Relaxed surfaces of Ba3Cd4O7 (C2/m)

Miller indices refer to the conventional cell with roughly a = 12.5 Å, b = 3.6 Å, c = 10.1 Å, beta = 92.8°. A slab's termination, or an adsorbate's site, needn't be the most stable one. Unless it was free, the lattice is the bulk crystal's, which may come from another functional.

A (102) slab (15 Ba, 20 Cd and 35 O atoms), relaxed in r2SCAN:
70
Lattice="3.6608 0 0 0 27.099 0 0 0 25.9303" pbc="T T F"
Ba 0 19.417 8.024
Cd 0 0.236 8.226
O 1.83 1.583 8.251
O 1.83 6.181 8.258
Cd 0 7.558 8.317
O 1.83 13.174 8.333
O 1.83 17.538 8.273
O 1.83 21.574 8.268
Cd 0 11.811 8.358
Cd 0 22.965 8.363
O 0 25.167 8.37
Ba 0 3.861 8.48
Ba 0 15.434 8.635
O 0 9.682 8.665
Ba 1.83 25.203 10.222
O 1.83 3.848 10.365
O 0 0.297 10.638
Cd 1.83 1.59 10.636
Cd 1.83 6.111 10.583
Ba 1.83 9.666 10.628
O 1.83 15.48 10.645
Cd 1.83 17.748 10.554
O 0 19.153 10.582
O 0 7.385 10.679
O 0 11.997 10.709
Cd 1.83 13.263 10.674
O 0 23.227 10.683
Ba 1.83 21.338 11.063
Ba 0 3.88 12.593
O 0 9.678 12.845
O 1.83 5.988 12.912
O 1.83 17.701 12.871
Cd 0 19.088 12.944
Cd 0 23.58 12.939
O 1.83 1.939 12.965
Cd 0 7.397 12.992
Cd 0 11.89 12.986
Ba 0 15.489 12.965
O 1.83 24.99 13.018
O 1.83 13.277 13.059
O 0 21.299 13.086
Ba 0 -0.001 13.337
Ba 1.83 9.639 14.867
O 0 7.75 15.247
O 0 18.981 15.221
Cd 1.83 2.288 15.295
O 0 3.582 15.292
O 0 11.825 15.348
O 1.83 15.498 15.286
Cd 1.83 17.715 15.256
Ba 1.83 21.312 15.302
O 0 23.593 15.251
Cd 1.83 24.867 15.347
Cd 1.83 13.229 15.377
O 1.83 0.03 15.565
Ba 1.83 5.775 15.708
Ba 0 15.544 17.295
O 0 21.296 17.266
Ba 0 0.018 17.45
O 0 5.81 17.561
Cd 0 8.012 17.567
O 1.83 17.803 17.598
Cd 0 19.167 17.573
Cd 0 23.42 17.613
O 1.83 2.295 17.68
Cd 0 3.643 17.704
O 1.83 9.404 17.662
O 1.83 13.439 17.657
O 1.83 24.797 17.673
Ba 0 11.561 17.906

A (31-1) slab (12 Ba, 16 Cd and 28 O atoms), relaxed in r2SCAN:
56
Lattice="8.324 0 0 -2.5077 10.4468 0 0 0 26.4561" pbc="T T F"
O 1.476 1.874 8.342
O 5.433 0.78 9.127
Ba 1.204 4.142 9.108
Cd 3.331 1.404 9.166
O -1.274 5.346 9.235
Ba 4.586 6.292 9.202
O 1.941 6.874 9.188
Cd 2.318 9.079 9.179
Ba 0.007 0.195 9.278
Cd 6.028 3.046 9.293
O 4.025 3.77 9.422
Cd -0.247 7.239 9.507
O 0.082 9.405 9.465
O 4.087 8.67 10.514
O 7.641 2.495 10.588
O 3.123 1.515 11.587
Cd 3.76 3.743 11.673
Cd 0.009 9.745 11.683
O 4.658 5.917 11.805
O -0.592 7.45 11.814
Ba 5.884 0.675 11.939
Ba 7.121 4.814 11.945
Ba 2.242 7.045 11.934
Cd 1.005 2.126 12.067
O 1.601 4.369 12.073
Cd 5.563 8.078 12.072
O -2.134 10.351 12.131
O 5.27 3.142 13.247
O 1.625 9.414 13.209
O 0.705 2.205 14.325
Cd 1.332 4.478 14.384
O 5.294 8.187 14.383
Cd -2.434 10.43 14.389
Ba 3.519 1.434 14.517
Ba 4.653 5.512 14.522
Ba -0.226 7.742 14.511
O -0.837 5.106 14.643
O 2.238 6.639 14.651
Cd 6.886 2.812 14.773
Cd 3.135 8.813 14.783
O 6.28 0.594 14.869
O 2.808 3.886 15.942
O -0.745 10.061 15.868
Cd -1.181 5.317 16.949
O 6.813 3.152 16.991
O 2.87 8.786 17.034
Ba 1.071 1.915 17.178
O -0.155 7.21 17.221
Cd 0.868 9.51 17.163
Cd 6.071 0.705 17.291
O 3.97 1.33 17.329
Cd 4.578 3.477 17.277
O 4.954 5.683 17.268
Ba 2.309 6.264 17.255
Ba 5.691 8.414 17.348
O 7.927 0.235 18.114

A (001) slab (12 Ba, 16 Cd and 28 O atoms), relaxed in r2SCAN:
56
Lattice="6.5181 0 0 2.0561 7.027 0 0 0 35.9998" pbc="T T F"
Ba 6.2 0.045 8.286
O 4.786 2.296 8.84
O 5.9 6.017 8.825
Cd 4.444 4.418 9.204
Cd 3.146 0.999 9.313
O 1.136 1.323 9.938
O 2.428 5.213 9.881
Cd 6.875 5.595 10.929
Cd 5.817 2.122 10.963
O 5.143 4.214 11.443
O 4.088 0.706 11.47
Ba 2.52 3.091 11.806
Ba 3.603 6.556 11.89
O 6.98 1.798 12.949
O 7.983 5.265 12.919
Ba 4.867 0.486 14.044
Ba 5.886 3.996 14.062
O 3.31 2.853 14.456
O 4.326 6.356 14.525
Cd 1.563 1.462 14.956
Cd 2.583 4.952 14.965
O 6.142 2.017 15.979
O 7.18 5.528 15.971
Cd 4.124 2.604 16.678
Cd 5.152 6.125 16.685
O 2.415 1.212 17.123
O 3.447 4.701 17.138
Ba 6.401 0.036 17.992
Ba 7.426 3.547 18.008
O 4.894 2.37 18.877
O 5.918 5.908 18.862
Cd 3.185 0.979 19.322
Cd 4.214 4.485 19.315
O 1.168 1.565 20.021
O 2.185 5.082 20.028
Cd 5.746 2.12 21.044
Cd 6.783 5.657 21.035
O 3.999 0.729 21.544
O 5.039 4.254 21.475
Ba 3.479 6.614 21.938
Ba 2.442 3.097 21.956
O 6.847 1.785 23.051
O 7.901 5.345 23.081
Ba 5.762 4.054 24.109
Ba 4.79 0.491 24.194
O 3.222 2.877 24.53
O 4.222 6.395 24.557
Cd 1.493 1.461 25.036
Cd 2.491 5.015 25.071
O 6.173 2.259 26.062
O 6.937 5.397 26.119
Cd 4.164 2.584 26.687
Cd 4.922 6.192 26.796
O 2.524 1.287 27.16
O 3.465 4.593 27.175
Ba 1.11 3.538 27.714

A (20-1) slab (12 Ba, 16 Cd and 28 O atoms), relaxed in r2SCAN:
56
Lattice="7.3217 0 0 1.8304 11.8159 0 0 0 26.4946" pbc="T T F"
Ba 7.325 0.556 8.074
O 1.612 2.436 8.36
O 5.707 2.434 8.364
Ba 3.662 4.129 8.645
Ba 7.317 4.405 8.696
O 3.669 6.894 9.335
O 7.314 6.953 9.446
Cd 3.641 9.042 9.723
Cd 7.342 9.076 9.774
O 3.547 11.251 9.924
O 7.433 11.267 9.958
Cd 1.839 1.986 10.48
Cd 5.48 1.976 10.482
O 1.871 4.333 10.594
O 5.45 4.336 10.601
Cd 1.867 6.617 10.65
Cd 5.455 6.635 10.676
O 1.854 8.861 11.13
O 5.468 8.93 11.063
Cd 5.476 11.194 11.209
Cd 1.846 11.141 11.398
O 3.656 1.639 11.745
O 7.325 1.674 11.777
Ba 3.667 4.412 12.625
Ba 7.314 4.403 12.606
O 1.827 6.339 12.923
O 5.49 6.357 12.976
Ba 7.308 8.55 13.242
Ba 3.675 8.588 13.253
O 5.493 10.781 13.519
O 1.834 10.799 13.571
Ba 1.838 0.92 13.889
Ba 5.485 0.91 13.87
O 1.827 3.648 14.718
O 5.496 3.684 14.75
Cd 1.815 5.997 15.096
Cd 5.506 5.945 15.286
O 5.514 8.208 15.431
O 1.807 8.277 15.364
Cd 1.794 10.521 15.845
Cd 5.528 10.503 15.818
O 3.702 0.986 15.894
O 7.281 0.989 15.9
Cd 3.672 3.346 16.013
Cd 7.313 3.336 16.014
O 3.55 5.871 16.537
O 7.436 5.887 16.571
Cd 3.641 8.062 16.72
Cd 7.342 8.096 16.772
O 3.668 10.186 17.049
O 7.314 10.244 17.159
Ba 1.835 0.918 17.799
Ba 5.49 1.194 17.849
O 3.446 2.888 18.13
O 7.54 2.886 18.135
Ba 1.827 4.767 18.42
